Crystal record: Li2I3BrF2 (I4mm)

Li2I3BrF2 was derived from CsI2F (P4/mmm; itself a constructed crystal) by replacing 25% of the I by Br in an ordered pattern, then replacing Cs by Li.

r2SCAN: meta-GGA DFT (our DFT code), gave the structure
HSE06: hybrid DFT (Quantum ESPRESSO), at the r2SCAN geometry
PBEsol: plane-wave DFT (our DFT code), relaxed for itself

Computing times, on virtual CPUs of a shared AMD EPYC server
Method | k-points | One run
r2SCAN (our DFT code) | 5×5×5 | 60 s on 1 CPU
PBEsol (our DFT code) | 5×5×5 | 30 s on 1 CPU
r2SCAN+D3(BJ) (GPAW) | 5×5×5 | not given
HSE06 (Quantum ESPRESSO) | 3×3×3 | not given
One run is the wall time to compute the 8-atom cell from scratch, at fixed geometry with those k-points, plus any analysis of its bands, orbitals and charges, which differs between methods.

A machine-learned potential finds that this structure, once disturbed, distorts and gains at least 227 meV per atom. The HSE06 k-mesh misses a band edge, which was reached by a step of 0.53 eV along the r2SCAN bands. Spin-orbit coupling is left out of the properties listed below, though the crystal holds I. The formation energy's elemental references include the Br2 molecule and the I2 molecule.

Property | r2SCAN | HSE06 | PBEsol
Band gap (eV) | 0.12 | 0.68 | 0.00
Formation energy (eV/atom) | −1.142 | n/a | −1.116
Volume per atom (Å³) | 28.24 | n/a | 25.97
Highest TO phonon at Γ (cm⁻¹) | n/a | n/a | 269

Local-orbital PBEsol in the program SIESTA has no result, as its relaxation didn't settle in 14 steps. The hybrid HISS in our DFT code has no result, as its relaxation didn't settle in 14 steps.

At 0 K, r2SCAN finds a vibration that is very soft or unstable.

{"space_group": "I4mm (No. 107)", "abc_angstrom": [5.368, 5.368, 15.68], "angles": [90, 90, 90], "sites": [["F", "2a", 0, 0, 0.9973], ["F", "2a", 0, 0, 0.4904], ["Br", "2a", 0, 0, 0.1724], ["I", "2a", 0, 0, 0.6616], ["I", "2a", 0, 0, 0.3338], ["I", "2a", 0, 0, 0.8357], ["Li", "4b", 0, 0.5, 0.0044]]}

Li has 4 F at 2.69 Å.